Relaxed structures from a DFT study of the aqueous cleavage of the Si-C bond of Si(CH2SiH3)(OH)2-CH2SiH3 (a cluster model of SiC or SiCO) by water (helped by H2PO4⁻); 3 further explicit waters

They can include metastable forms and fragments. Learned potentials proposed many of the starting structures.

The reactants' complex (2 C, 22 H, 10 O, 1 P and 3 Si atoms, charge -1, singlet), relaxed in B3LYP-D4 in a continuum of water:
38
pbc="F F F"
O -0.746 -0.15 -1.781
Si -0.778 -1.088 -0.414
O 0.731 -1.039 0.301
C -1.158 -2.821 -0.958
Si -1.135 -4.153 0.356
C -1.977 -0.416 0.841
Si -1.41 -0.376 2.623
O -1.494 3.252 0.759
O 0.2 2.243 -1.08
P 1.677 2.248 -0.73
O 1.889 1.361 0.59
O 2.14 3.682 -0.233
O 2.609 1.821 -1.828
O 1.781 -0.431 -3.137
O 0.609 4.711 1.651
O 2.628 -2.168 -1.217
H -0.465 0.792 -1.605
H 1.456 -1.515 -0.191
H -2.155 -2.823 -1.433
H -0.43 -3.102 -1.741
H -2.131 -3.866 1.422
H 0.204 -4.253 0.993
H -1.464 -5.479 -0.23
H -2.906 -1.011 0.786
H -2.25 0.615 0.56
H -0.946 -1.713 3.078
H -2.524 0.039 3.517
H -0.298 0.589 2.812
H -2.173 3.761 0.292
H -0.928 2.853 0.045
H 1.457 0.462 0.535
H 1.579 4.079 0.506
H 0.842 -0.437 -2.857
H 2.127 0.399 -2.719
H -0.233 4.234 1.429
H 0.858 4.395 2.534
H 2.394 -1.614 -2.009
H 2.418 -3.079 -1.47

The products' complex (2 C, 22 H, 10 O, 1 P and 3 Si atoms, charge -1, singlet), relaxed in B3LYP-D4 in a continuum of water:
38
pbc="F F F"
O 1.472 0.362 0.698
Si 1.531 0.879 -0.855
O 0.205 0.447 -1.706
C 3.059 0.23 -1.664
Si 3.231 0.49 -3.512
C -1.113 -2.681 -0.174
Si 0.649 -3.26 0.037
O -3.414 -1.67 2.565
O -3.412 0.845 1.755
P -2.072 1.285 1.021
O -0.87 0.853 1.841
O -2.251 2.866 1.096
O -2.055 0.836 -0.418
O 1.523 2.553 -0.875
O -0.771 4.065 -0.723
O -0.815 -1.407 3.303
H -0.78 -0.577 2.759
H 0.066 3.544 -0.795
H 3.126 -0.853 -1.465
H 3.93 0.699 -1.173
H 2.189 -0.263 -4.256
H 4.56 0.018 -3.985
H 3.105 1.928 -3.867
H -1.448 -2.823 -1.214
H -1.785 -3.25 0.488
H 0.759 -4.726 -0.197
H 1.574 -2.584 -0.907
H 1.13 -2.995 1.422
H -3.435 -0.116 2.056
H -3.972 -1.796 3.348
H 0.611 0.539 1.174
H -0.679 0.582 -1.25
H 2.192 3.009 -0.343
H -1.69 3.356 0.418
H -1.205 -1.615 0.075
H -0.493 4.96 -0.471
H -0.171 -2.005 2.894
H -2.48 -1.725 2.895

An intermediate (2 C, 22 H, 10 O, 1 P and 3 Si atoms, charge -1, singlet), relaxed in B3LYP-D4 in a continuum of water:
38
pbc="F F F"
O 1.834 0.196 0.942
Si 1.679 0.021 -0.65
O 0.365 0.476 -1.354
C 3.269 -0.062 -1.554
Si 3.147 -0.599 -3.353
C -1.081 -2.437 0.087
Si 0.695 -2.944 -0.017
O -3.407 -1.161 2.666
O -2.837 1.383 2.214
P -1.452 1.627 1.473
O -0.357 0.798 2.133
O -1.209 3.109 1.448
O -1.731 1.063 0.012
O 0.235 2.9 -2.689
O -1.176 4.486 -0.857
O -0.828 -1.497 3.465
H -0.61 -0.641 3.01
H -0.269 3.458 -2.054
H 3.954 -0.732 -1.006
H 3.709 0.952 -1.518
H 2.45 -1.907 -3.452
H 4.507 -0.739 -3.929
H 2.391 0.406 -4.139
H -1.491 -2.259 -0.919
H -1.663 -3.239 0.569
H 0.96 -4.088 -0.918
H 1.474 -1.814 -0.699
H 1.376 -3.113 1.283
H -3.083 0.415 2.349
H -2.509 -1.421 2.998
H 0.988 0.448 1.453
H -0.898 0.829 -0.532
H 0.297 2.023 -2.246
H -2.098 4.588 -1.135
H -1.19 -1.52 0.682
H -1.221 3.969 -0.008
H -0.701 -1.323 4.409
H -3.52 -1.653 1.838
